Relaxed point defects in In2SnZnP4 (I-4)

Each is one defect in a periodic cell, named by the atoms that it adds and removes. Nearby atoms may have rearranged, and its site needn't be the most stable one. Unless it was free, the lattice is the bulk crystal's, which may come from another functional.

Zn in place of one P atom (In12P23Sn6Zn7, charge -2, atomic moments summing to 0.5 μB), loosely relaxed in r2SCAN:
48
Lattice="2.8926 -8.6778 -5.7679 2.8926 8.6778 -5.7679 8.6778 -2.8926 5.7679" pbc="T T T"
In 5.734 -2.859 -8.69
In 5.88 2.8 -8.623
Zn 8.757 -0.105 -8.491
P 4.305 -4.411 -7.293
P 7.262 -1.392 -7.242
P 4.223 1.376 -7.231
In 2.91 -2.921 -5.765
Sn 5.762 0.017 -5.779
In 2.971 -8.638 -5.724
Sn 5.756 -5.868 -5.737
In 8.696 -2.889 -5.743
P 7.171 -4.264 -4.294
P 12.879 -4.276 -4.321
P 4.432 -1.495 -4.266
P 10.236 -1.482 -4.266
P 7.165 1.516 -4.299
P 4.409 4.327 -4.291
Zn 4.492 -7.392 -4.165
Zn 5.804 2.925 -2.952
In 8.643 -5.784 -2.907
Zn 5.798 -2.912 -2.9
Zn 11.567 -2.909 -2.876
In 2.897 0.007 -2.877
In 8.677 0.003 -2.901
P 1.36 -1.548 -1.566
P 4.435 1.583 -1.589
P 10.175 -10.045 -1.517
P 7.204 -7.334 -1.469
P 10.17 -4.273 -1.5
P 4.375 -4.204 -1.478
P 7.17 -1.528 -1.51
P 10.155 1.548 -1.507
P 7.169 4.28 -1.54
Sn 8.753 -8.66 0.025
In 5.785 -5.76 -0.045
Sn 8.683 -2.887 -0.009
Sn 2.869 -2.839 -0.031
In 5.739 0.03 -0.047
In 11.532 0.014 0.021
Sn 8.63 2.899 -0.007
P 7.325 -4.399 1.483
P 4.24 -1.362 1.501
P 10.005 -1.379 1.525
P 7.277 1.376 1.483
P 10.093 -7.186 1.559
Zn 8.679 -5.811 2.851
In 5.801 -2.866 2.855
Zn 8.648 0.03 2.908

Zn in place of one Sn atom (In12P24Sn5Zn7, charge -2), relaxed in r2SCAN:
48
Lattice="2.8926 -8.6778 -5.7679 2.8926 8.6778 -5.7679 8.6778 -2.8926 5.7679" pbc="T T T"
In 5.79 -0.007 -11.519
In 5.841 -2.846 -8.604
Zn 8.642 -0.054 -8.619
In 5.729 2.843 -8.595
P 4.285 -4.414 -7.271
P 7.218 -1.278 -7.2
P 4.348 1.277 -7.192
Sn 5.784 -5.79 -5.772
In 8.631 -2.837 -5.815
Zn 5.784 -0.003 -5.78
Sn 11.56 0.008 -5.759
In 2.936 2.842 -5.812
Sn 5.786 5.762 -5.771
In 2.947 -2.849 -5.716
In 8.613 2.839 -5.724
P 4.426 -7.283 -4.251
P 7.141 -4.277 -4.267
P 10.194 -1.498 -4.266
P 4.513 -1.429 -4.343
P 7.053 1.423 -4.341
P 4.413 4.283 -4.261
P 12.924 -4.277 -4.238
In 8.669 -5.775 -2.876
Zn 5.727 -2.863 -2.922
In 2.945 -0.054 -2.939
In 8.626 0.051 -2.939
Zn 5.835 2.862 -2.932
Zn 11.568 2.886 -2.881
In 8.676 5.771 -2.882
Zn 11.592 -2.822 -2.848
P 10.179 -10.037 -1.497
P 7.165 -7.321 -1.505
P 4.397 -4.265 -1.51
P 10.191 -4.25 -1.502
P 1.398 -1.53 -1.503
P 7.176 -1.542 -1.519
P 4.392 1.537 -1.521
P 10.175 1.519 -1.501
P 7.163 4.249 -1.495
Sn 8.681 -2.891 -0.006
In 5.784 -0.004 -0.02
Sn 8.693 2.902 -0.001
P 10.051 -7.175 1.504
P 7.312 -4.404 1.491
P 4.254 -1.393 1.501
P 10.044 -1.395 1.51
P 7.315 1.396 1.499
Zn 8.686 0.004 2.884

Zn in place of one Sn atom (In12P24Sn5Zn7, charge -1, atomic moments summing to 0.6 μB), relaxed in r2SCAN:
48
Lattice="2.8926 -8.6778 -5.7679 2.8926 8.6778 -5.7679 8.6778 -2.8926 5.7679" pbc="T T T"
In 5.792 -0.001 -11.525
In 5.829 -2.848 -8.605
Zn 8.643 -0.047 -8.62
In 5.74 2.845 -8.6
P 4.284 -4.415 -7.28
P 7.216 -1.271 -7.215
P 4.351 1.272 -7.209
Sn 5.783 -5.788 -5.778
In 8.629 -2.836 -5.802
Zn 5.785 -0.004 -5.76
Sn 11.566 0.01 -5.76
In 2.936 2.837 -5.798
Sn 5.788 5.765 -5.768
In 2.942 -2.855 -5.721
In 8.622 2.845 -5.729
P 4.508 -1.428 -4.355
P 4.432 -7.282 -4.26
P 7.136 -4.271 -4.272
P 12.924 -4.273 -4.252
P 10.195 -1.493 -4.265
P 7.061 1.428 -4.349
P 4.42 4.276 -4.263
In 8.668 -5.776 -2.872
Zn 5.723 -2.863 -2.915
In 2.944 -0.057 -2.922
In 8.626 0.052 -2.917
Zn 5.835 2.862 -2.919
Zn 11.569 2.885 -2.875
In 8.677 5.773 -2.878
Zn 11.59 -2.837 -2.845
P 10.179 -10.035 -1.503
P 7.165 -7.321 -1.51
P 4.397 -4.262 -1.515
P 10.186 -4.249 -1.505
P 1.397 -1.534 -1.503
P 7.171 -1.543 -1.522
P 4.397 1.535 -1.525
P 10.18 1.521 -1.501
P 7.162 4.251 -1.499
Sn 8.677 -2.891 -0.002
In 5.78 -0.006 -0.016
Sn 8.685 2.897 0.008
P 10.05 -7.171 1.504
P 7.313 -4.407 1.491
P 4.253 -1.393 1.504
P 10.048 -1.399 1.509
P 7.311 1.39 1.499
Zn 8.685 0.002 2.887

Zn in place of one In atom (In11P24Sn6Zn7, charge -1), relaxed in r2SCAN:
48
Lattice="2.8926 -8.6778 -5.7679 2.8926 8.6778 -5.7679 8.6778 -2.8926 5.7679" pbc="T T T"
In 5.786 -2.901 -8.648
P 4.372 1.44 -7.363
P 4.284 -4.428 -7.255
P 7.292 -1.359 -7.275
In 8.677 -2.89 -5.764
Sn 5.765 0.03 -5.813
In 2.93 2.866 -5.819
In 2.922 -8.645 -5.718
Sn 5.753 -5.808 -5.724
In 2.871 -2.931 -5.714
P 7.143 -4.28 -4.256
P 12.928 -4.282 -4.254
P 4.431 -1.484 -4.277
P 10.22 -1.507 -4.259
P 7.139 1.501 -4.275
P 4.421 4.284 -4.279
P 4.346 -7.198 -4.167
Zn 5.759 -8.654 -2.918
Zn 2.89 -5.785 -2.886
In 8.68 -5.779 -2.871
Zn 5.743 -2.916 -2.87
In 2.888 -0.007 -2.879
In 8.667 -0.006 -2.895
Zn 5.775 2.89 -2.893
Zn 11.602 -2.865 -2.847
P 4.302 -4.329 -1.602
P 10.186 -10.036 -1.492
P 7.185 -7.334 -1.497
P 10.201 -4.256 -1.484
P 1.369 -1.528 -1.494
P 7.162 -1.548 -1.506
P 4.381 1.54 -1.49
P 10.177 1.529 -1.513
P 7.173 4.245 -1.503
In 5.744 -5.765 -0.057
Sn 8.713 -8.654 0.038
Sn 2.906 -2.926 -0.049
Sn 8.681 -2.895 0
In 5.779 -0.004 0.001
Sn 8.689 2.891 -0.003
P 7.306 -4.405 1.484
P 4.238 -1.404 1.493
P 10.05 -1.382 1.493
P 7.319 1.395 1.503
P 10.116 -7.26 1.603
Zn 8.696 -5.811 2.852
In 5.79 -2.889 2.888
Zn 8.684 0.001 2.887

Sn in place of one P atom (In12P23Sn7Zn6, charge -1), loosely relaxed in r2SCAN:
48
Lattice="2.8926 -8.6778 -5.7679 2.8926 8.6778 -5.7679 8.6778 -2.8926 5.7679" pbc="T T T"
In 5.778 -2.839 -8.692
In 5.714 2.974 -8.583
Zn 8.837 -0.157 -8.498
P 4.294 -4.372 -7.324
P 7.302 -1.41 -7.22
P 4.234 1.372 -7.224
Sn 5.824 -5.731 -5.831
In 2.91 -2.887 -5.774
Sn 5.794 0.014 -5.78
In 8.714 -2.903 -5.724
P 7.175 -4.261 -4.26
P 12.879 -4.289 -4.309
P 4.437 -1.484 -4.27
P 10.243 -1.482 -4.256
P 7.167 1.513 -4.284
P 4.42 4.309 -4.273
Sn 4.463 -7.384 -4.157
In 8.66 -5.799 -2.886
Zn 5.787 -2.89 -2.893
Zn 11.574 -2.894 -2.879
In 2.894 0.005 -2.878
In 8.685 0.002 -2.893
Zn 5.808 2.908 -2.929
Zn 11.535 2.888 -2.91
P 10.141 -10.031 -1.562
P 1.372 -1.564 -1.561
P 4.433 1.562 -1.565
P 7.222 -7.345 -1.455
P 10.175 -4.254 -1.51
P 4.382 -4.201 -1.476
P 7.172 -1.523 -1.509
P 10.17 1.537 -1.498
P 7.172 4.254 -1.515
In 11.5 5.746 -0.096
Sn 8.74 -8.67 0.026
In 5.783 -5.782 -0.042
Sn 2.874 -2.857 -0.005
Sn 8.679 -2.888 -0.011
In 5.753 0.01 -0.019
In 11.539 0.004 0.036
Sn 8.64 2.872 -0.004
P 10.031 -7.12 1.517
P 7.319 -4.404 1.471
P 4.287 -1.429 1.502
P 10.01 -1.391 1.526
P 7.289 1.374 1.495
In 5.794 -2.925 2.851
Zn 8.667 0.02 2.892

Sn in place of one Zn atom (In12P24Sn7Zn5, charge +2), relaxed in r2SCAN:
48
Lattice="2.8926 -8.6778 -5.7679 2.8926 8.6778 -5.7679 8.6778 -2.8926 5.7679" pbc="T T T"
In 5.737 -2.856 -8.599
P 4.267 -4.435 -7.273
P 7.291 -1.345 -7.278
P 4.274 1.356 -7.3
Sn 5.728 -0.032 -5.811
Sn 5.742 -5.741 -5.725
In 8.621 -2.842 -5.71
P 4.422 -7.291 -4.261
P 12.933 -4.268 -4.264
P 4.425 -1.52 -4.271
P 10.222 -1.497 -4.267
P 7.219 1.44 -4.339
P 4.355 4.353 -4.34
P 7.144 -4.286 -4.241
Zn 5.78 -8.66 -2.886
In 2.886 -5.784 -2.899
In 8.681 -5.786 -2.867
Zn 5.786 -2.887 -2.887
Zn 11.556 -2.902 -2.895
In 2.845 -0.051 -2.944
Sn 5.787 2.894 -2.878
In 8.718 -0.045 -2.833
P 10.185 -10.03 -1.491
P 7.175 -7.33 -1.511
P 4.398 -4.252 -1.527
P 10.189 -4.253 -1.511
P 7.173 -1.55 -1.5
P 1.374 -1.542 -1.505
P 10.191 1.542 -1.509
P 4.322 1.453 -1.432
P 7.245 4.331 -1.418
In 5.84 -5.734 -0.055
Sn 2.945 -2.852 -0.052
Sn 8.68 -8.669 -0.002
In 11.549 -5.796 -0.002
Sn 8.691 -2.908 -0.011
In 11.528 -0.061 -0.043
In 0.004 0.005 -0.004
In 5.842 -0.043 0.047
Sn 8.722 2.844 0.051
P 10.03 -7.176 1.51
P 7.329 -4.394 1.504
P 4.244 -1.383 1.52
P 10.02 -1.391 1.507
P 7.32 1.389 1.528
In 5.837 -2.849 2.842
Zn 8.684 -5.789 2.872
Zn 8.672 -0.012 2.893

Sn in place of one Zn atom (In12P24Sn7Zn5, charge +1, atomic moments summing to 0.6 μB), relaxed in r2SCAN:
48
Lattice="2.8926 -8.6778 -5.7679 2.8926 8.6778 -5.7679 8.6778 -2.8926 5.7679" pbc="T T T"
In 5.774 -2.87 -8.621
In 5.758 2.899 -8.642
P 4.298 -4.432 -7.26
P 7.316 -1.379 -7.283
P 4.27 1.346 -7.284
In 2.895 -8.671 -5.764
Sn 5.763 -0.041 -5.821
Sn 5.737 -5.778 -5.699
In 8.658 -2.862 -5.712
P 7.244 1.414 -4.383
P 4.311 4.405 -4.432
P 4.43 -1.505 -4.272
P 10.231 -1.501 -4.254
P 4.396 -7.291 -4.222
P 7.147 -4.286 -4.242
P 12.954 -4.264 -4.233
Zn 5.782 -8.669 -2.883
In 8.694 -5.79 -2.88
Zn 5.784 -2.887 -2.89
Zn 11.562 -2.904 -2.887
In 2.841 -0.028 -2.942
In 8.694 -0.037 -2.864
Sn 5.744 2.893 -2.878
P 10.204 -10.012 -1.491
P 7.189 -7.33 -1.524
P 10.189 -4.254 -1.505
P 4.387 -4.239 -1.526
P 1.349 -1.514 -1.541
P 7.17 -1.547 -1.502
P 10.156 1.546 -1.539
P 4.274 1.382 -1.351
P 7.292 4.333 -1.381
In 5.831 -5.745 -0.065
Sn 2.908 -2.822 -0.073
In 11.512 -0.03 -0.073
Sn 8.679 -8.674 -0.001
In 11.565 -5.795 0
Sn 8.687 -2.9 -0.008
In 5.826 -0.066 0.075
Sn 8.747 2.867 0.062
P 10.03 -7.172 1.506
P 7.32 -4.391 1.495
P 4.237 -1.412 1.54
P 10.023 -1.369 1.49
P 7.336 1.39 1.52
Zn 8.669 -5.791 2.866
In 5.837 -2.861 2.876
Zn 8.69 0.01 2.899

Sn in place of one In atom (In11P24Sn7Zn6, charge -1), relaxed in r2SCAN:
48
Lattice="2.8926 -8.6778 -5.7679 2.8926 8.6778 -5.7679 8.6778 -2.8926 5.7679" pbc="T T T"
In 5.832 -2.904 -8.606
P 4.31 -4.435 -7.269
P 7.337 -1.355 -7.262
P 4.282 1.382 -7.247
Sn 5.736 -5.866 -5.772
Sn 5.807 -0.001 -5.788
In 8.679 -2.895 -5.732
In 2.897 2.907 -5.736
In 8.672 2.898 -5.731
P 4.289 -7.418 -4.383
P 7.123 -4.322 -4.281
P 4.458 -1.51 -4.301
P 10.223 -1.46 -4.262
P 4.464 4.306 -4.274
P 7.142 1.498 -4.234
P 12.841 -4.351 -4.065
Zn 5.74 -8.669 -2.946
In 2.89 -5.827 -2.939
In 8.669 -5.793 -2.876
Zn 5.793 -2.913 -2.897
In 2.957 -0.005 -2.916
Zn 5.804 2.925 -2.867
Zn 11.532 -2.846 -2.823
In 8.696 0.02 -2.849
P 1.579 -1.607 -1.552
P 10.106 -9.825 -1.529
P 7.087 -7.27 -1.531
P 4.441 -4.327 -1.539
P 10.154 -4.242 -1.489
P 7.177 -1.543 -1.507
P 4.413 1.543 -1.514
P 10.205 1.57 -1.47
P 7.193 4.293 -1.483
Sn 11.337 5.582 -0.215
Sn 2.99 -2.934 -0.051
Sn 8.622 -8.572 -0.035
In 11.58 -5.781 -0.032
Sn 8.644 -2.912 0.027
In 5.78 -0.012 -0.021
Sn 8.671 2.91 0.037
P 10.037 -7.153 1.495
P 4.256 -1.394 1.487
P 10.033 -1.397 1.52
P 7.293 1.39 1.484
P 7.302 -4.378 1.575
Zn 8.732 -5.763 2.911
In 5.799 -2.813 2.935
Zn 8.693 0.063 2.854

In in place of one P atom (In13P23Sn6Zn6, charge -2), loosely relaxed in r2SCAN:
48
Lattice="2.8926 -8.6778 -5.7679 2.8926 8.6778 -5.7679 8.6778 -2.8926 5.7679" pbc="T T T"
In 5.766 -2.825 -8.7
In 5.746 2.948 -8.632
Zn 8.865 -0.209 -8.478
P 4.294 -4.361 -7.333
P 7.308 -1.429 -7.205
P 4.225 1.385 -7.221
Sn 5.763 -5.782 -5.794
In 2.909 -2.888 -5.779
Sn 5.794 0.02 -5.793
In 8.712 -2.914 -5.701
P 7.171 -4.278 -4.263
P 12.877 -4.273 -4.327
P 4.442 -1.482 -4.28
P 10.251 -1.474 -4.255
P 7.171 1.519 -4.295
P 4.415 4.319 -4.279
In 4.504 -7.44 -4.073
In 8.637 -5.811 -2.884
Zn 5.791 -2.903 -2.898
Zn 11.575 -2.896 -2.875
In 2.9 0.007 -2.883
In 8.686 0.007 -2.898
Zn 5.808 2.915 -2.938
Zn 11.536 2.895 -2.907
P 10.14 -10.027 -1.565
P 1.369 -1.551 -1.569
P 4.427 1.579 -1.577
P 7.215 -7.37 -1.453
P 10.166 -4.257 -1.516
P 4.366 -4.194 -1.482
P 7.169 -1.52 -1.515
P 10.161 1.546 -1.495
P 7.174 4.261 -1.518
In 5.775 -5.781 -0.073
Sn 8.762 -8.65 0.036
Sn 8.677 -2.885 -0.015
Sn 2.875 -2.844 -0.013
In 5.731 0.016 -0.031
In 11.531 0.006 0.038
Sn 8.628 2.881 0.006
P 7.32 -4.419 1.45
P 10.042 -7.1 1.537
P 4.307 -1.445 1.507
P 9.997 -1.386 1.53
P 7.269 1.37 1.487
In 5.817 -2.934 2.847
Zn 8.652 0.039 2.899
In 8.659 -2.873 5.705

In in place of one P atom (In13P23Sn6Zn6, charge -1, atomic moments summing to 0.5 μB), loosely relaxed in r2SCAN:
48
Lattice="2.8926 -8.6778 -5.7679 2.8926 8.6778 -5.7679 8.6778 -2.8926 5.7679" pbc="T T T"
In 5.748 -2.852 -8.705
In 5.754 2.941 -8.497
Zn 8.874 -0.198 -8.391
P 4.3 -4.392 -7.315
P 7.265 -1.408 -7.225
P 4.205 1.37 -7.205
Sn 5.83 -5.776 -5.816
In 2.92 -2.897 -5.778
Sn 5.776 0.023 -5.767
In 8.719 -2.894 -5.731
P 7.184 -4.251 -4.279
P 12.857 -4.295 -4.323
P 4.433 -1.487 -4.27
P 10.243 -1.478 -4.258
P 7.173 1.517 -4.292
P 4.413 4.321 -4.286
In 4.447 -7.418 -4.138
Zn 5.813 2.925 -2.955
In 8.663 -5.784 -2.905
Zn 5.798 -2.891 -2.907
Zn 11.569 -2.902 -2.881
In 2.895 0.012 -2.888
In 8.68 0.001 -2.896
Zn 11.542 2.859 -2.929
P 1.374 -1.581 -1.602
P 4.448 1.575 -1.601
P 10.155 -10.036 -1.55
P 10.177 -4.261 -1.506
P 4.398 -4.172 -1.454
P 7.173 -1.528 -1.512
P 10.158 1.54 -1.506
P 7.168 4.271 -1.535
P 7.235 -7.321 -1.446
In 11.53 5.71 -0.092
Sn 8.757 -8.675 0.033
In 5.785 -5.766 -0.033
Sn 8.683 -2.886 -0.014
Sn 2.858 -2.839 -0.016
In 5.752 0.028 -0.049
In 11.516 0.017 0.041
Sn 8.623 2.877 -0.016
P 10.078 -7.159 1.531
P 7.322 -4.395 1.477
P 4.254 -1.372 1.491
P 9.998 -1.385 1.529
P 7.277 1.371 1.484
In 5.792 -2.891 2.848
Zn 8.655 0.03 2.897

In in place of one Zn atom (In13P24Sn6Zn5, charge +1), loosely relaxed in r2SCAN:
48
Lattice="2.8926 -8.6778 -5.7679 2.8926 8.6778 -5.7679 8.6778 -2.8926 5.7679" pbc="T T T"
In 5.77 2.893 -8.654
In 5.764 -2.872 -8.623
P 4.281 -4.43 -7.269
P 7.296 -1.363 -7.275
P 4.271 1.352 -7.285
In 2.895 -8.674 -5.768
Sn 5.758 -0.026 -5.803
Sn 5.753 -5.769 -5.732
In 8.652 -2.858 -5.718
P 7.222 1.434 -4.351
P 4.347 4.353 -4.354
P 4.426 -1.507 -4.268
P 10.224 -1.494 -4.253
P 4.414 -7.289 -4.247
P 7.143 -4.287 -4.246
P 12.939 -4.272 -4.249
Zn 5.78 -8.673 -2.884
In 8.689 -5.787 -2.88
Zn 5.782 -2.891 -2.886
Zn 11.564 -2.9 -2.89
In 2.853 -0.03 -2.922
In 8.695 -0.029 -2.859
In 5.786 2.893 -2.88
P 10.195 -10.024 -1.499
P 7.185 -7.329 -1.521
P 4.391 -4.25 -1.519
P 10.187 -4.251 -1.508
P 1.369 -1.537 -1.514
P 7.168 -1.543 -1.502
P 10.171 1.541 -1.517
P 4.317 1.449 -1.424
P 7.251 4.33 -1.412
Sn 8.681 -8.674 -0.003
In 5.825 -5.758 -0.049
In 11.561 -5.791 -0.001
Sn 2.914 -2.861 -0.04
Sn 8.683 -2.899 -0.01
In 5.812 -0.036 0.041
In 11.531 -0.031 -0.041
Sn 8.717 2.873 0.038
P 10.031 -7.173 1.507
P 7.324 -4.394 1.499
P 4.244 -1.4 1.524
P 10.023 -1.385 1.502
P 7.325 1.391 1.512
Zn 8.673 -5.791 2.874
In 5.826 -2.868 2.869
Zn 8.68 0.004 2.888

Sn in place of one In atom (In23P48Sn13Zn12, charge +1), relaxed in r2SCAN:
96
Lattice="-8.6778 -8.6778 -5.7679 8.6778 -8.6778 -5.7679 5.7852 -5.7852 11.5359" pbc="T T T"
P 1.526 -15.957 -10.026
Sn 0.001 -14.461 -8.653
P 1.505 -18.723 -7.271
P -4.29 -12.926 -7.271
P 1.498 -12.939 -7.279
Sn 0.031 -17.364 -5.756
In 2.911 -14.491 -5.754
In -2.906 -14.435 -5.754
Sn -5.789 -11.564 -5.762
Sn -0.023 -11.56 -5.755
Sn 5.782 -11.578 -5.771
In -2.892 -8.668 -5.76
P 4.432 -18.859 -4.267
P 1.357 -15.846 -4.251
P -1.362 -13.066 -4.252
P 4.424 -13.074 -4.265
P -4.439 -10.05 -4.264
P 1.363 -10.072 -4.271
P 7.145 -10.077 -4.265
P -1.349 -7.287 -4.267
P 4.418 -7.285 -4.266
In 2.904 -17.359 -2.881
Zn 0 -14.453 -2.869
Zn 5.784 -14.464 -2.881
In -2.905 -11.555 -2.871
In 2.905 -11.562 -2.88
In 8.679 -11.584 -2.883
Zn -5.781 -8.68 -2.852
Zn 0.004 -8.678 -2.889
Zn 5.782 -8.68 -2.916
In -2.876 -5.784 -2.885
In 2.879 -5.782 -2.883
P 4.394 -21.611 -1.517
P -1.385 -15.817 -1.5
P 4.397 -15.823 -1.496
P 1.4 -13.097 -1.504
P 7.17 -13.106 -1.501
P -1.381 -10.033 -1.508
P 4.415 -10.022 -1.503
P -4.382 -7.318 -1.506
P 1.391 -7.326 -1.505
P 7.183 -7.309 -1.513
P -1.385 -4.246 -1.501
In 0 -17.353 0.006
In 5.817 -17.339 -0.013
Sn -2.889 -14.458 0.001
Sn 2.896 -14.459 0.004
Sn 8.687 -14.457 -0.007
In 0.004 -11.568 0
In 5.787 -11.571 0.005
Sn -2.88 -8.682 0.001
Sn 2.896 -8.678 -0.001
In 0.001 -5.789 -0.001
P 4.261 -18.748 1.51
P 1.552 -15.976 1.505
P 7.323 -15.953 1.505
P -1.525 -12.963 1.504
P 4.243 -12.951 1.51
P 10.033 -12.955 1.505
P 1.538 -10.179 1.503
P 7.323 -10.168 1.5
P -1.538 -7.17 1.503
P 4.258 -7.176 1.497
P 1.539 -4.398 1.5
Zn 8.684 -17.353 2.853
Zn 2.888 -17.347 2.916
In 0.009 -14.467 2.881
In 11.558 -14.475 2.873
In 5.789 -14.445 2.884
Zn -2.889 -11.574 2.873
Zn 2.89 -11.561 2.893
Zn 8.683 -11.559 2.885
In 0.006 -8.669 2.875
In 5.79 -8.672 2.89
Zn 2.898 -5.785 2.878
P 4.287 -15.986 4.265
P 10.055 -16.011 4.263
P 1.499 -12.926 4.27
P 7.293 -12.915 4.264
P -1.504 -10.213 4.253
P 4.286 -10.207 4.264
P 10.077 -10.207 4.272
P 1.509 -7.141 4.259
P 4.283 -4.431 4.26
In 8.672 -14.462 5.758
In 14.438 -14.478 5.754
Sn 5.788 -11.561 5.77
Sn 11.563 -11.596 5.756
Sn 0.012 -11.541 5.757
In 2.904 -8.667 5.763
In 2.902 -2.903 5.772
P 1.371 -10.066 7.27
P 7.141 -10.056 7.276
P 4.434 -7.285 7.273
Zn 5.784 -8.669 8.659
P 7.179 -7.311 10.035

In in place of one Sn atom (In25P48Sn11Zn12, charge -1), relaxed in r2SCAN:
96
Lattice="-8.6778 -8.6778 -5.7679 8.6778 -8.6778 -5.7679 5.7852 -5.7852 11.5359" pbc="T T T"
P 1.536 -15.966 -10.021
In -0.03 -14.476 -8.637
P 1.515 -18.716 -7.285
P -4.289 -12.923 -7.273
P 1.5 -12.937 -7.272
Sn -0.003 -11.587 -5.766
Sn 5.793 -11.564 -5.759
In 2.879 -8.687 -5.766
In 8.673 -8.674 -5.754
In 2.874 -14.476 -5.74
P 4.415 -18.859 -4.263
P 1.356 -15.839 -4.251
P -1.362 -13.086 -4.264
P 4.431 -13.066 -4.269
P -4.42 -10.071 -4.278
P 1.35 -10.08 -4.26
P 7.141 -10.064 -4.254
P -1.363 -7.293 -4.264
P 4.413 -7.289 -4.278
In 2.877 -17.327 -2.897
Zn 0.017 -14.47 -2.881
Zn 5.782 -14.452 -2.878
In -2.894 -11.581 -2.889
In 2.895 -11.575 -2.874
In 8.703 -11.557 -2.87
Zn -5.783 -8.704 -2.883
Zn -0.004 -8.684 -2.881
Zn 5.778 -8.652 -2.883
In -2.903 -5.791 -2.88
In 2.892 -5.784 -2.885
P 4.394 -21.604 -1.5
P -1.394 -15.827 -1.511
P 4.399 -15.817 -1.499
P 1.382 -13.099 -1.491
P 7.173 -13.096 -1.505
P -1.397 -10.038 -1.5
P 4.401 -10.038 -1.504
P -4.406 -7.32 -1.503
P 1.389 -7.327 -1.507
P 7.159 -7.319 -1.517
P -1.395 -4.252 -1.507
In 5.784 -17.35 0.001
Sn 2.887 -14.466 0.002
Sn 8.675 -14.45 -0.001
In -0.002 -11.566 0.01
In 5.798 -11.559 0.027
In 11.555 -11.556 -0.027
Sn -2.907 -8.68 0.002
Sn 2.902 -8.677 -0.001
In 8.675 -8.679 -0.001
In -0.002 -5.791 -0.005
In 5.795 -5.803 -0.027
Sn 2.887 -2.895 -0.003
P 4.249 -18.741 1.495
P 1.525 -15.971 1.501
P 7.326 -15.964 1.503
P -1.545 -12.96 1.506
P 4.237 -12.963 1.503
P 10.032 -12.95 1.504
P 1.534 -10.172 1.507
P 7.315 -10.195 1.515
P -1.544 -7.172 1.502
P 4.254 -7.175 1.504
P 1.529 -4.403 1.495
Zn 2.889 -17.357 2.88
Zn 8.67 -17.355 2.898
In -0.007 -14.465 2.882
In 5.781 -14.462 2.877
In 11.562 -14.454 2.883
Zn -2.901 -11.563 2.884
Zn 2.889 -11.568 2.889
Zn 8.652 -11.568 2.884
In -0.003 -8.67 2.885
In 5.793 -8.707 2.868
Zn 2.895 -5.787 2.878
P 4.287 -16.005 4.258
P 10.069 -15.999 4.267
P 1.498 -12.929 4.263
P 7.281 -12.938 4.271
P -1.502 -10.211 4.264
P 4.27 -10.21 4.275
P 10.065 -10.213 4.253
P 1.502 -7.138 4.267
P 4.283 -4.435 4.266
In 2.896 -14.471 5.757
Sn -0.008 -11.577 5.774
Sn 5.779 -11.572 5.769
Sn 11.562 -11.564 5.763
In 2.884 -8.679 5.776
In 8.673 -8.685 5.757
Sn 5.787 -5.794 5.76
P 1.346 -10.066 7.278
P 7.136 -10.066 7.272
P 4.422 -7.284 7.275
Zn 5.78 -8.674 8.655
P 7.166 -7.315 10.035
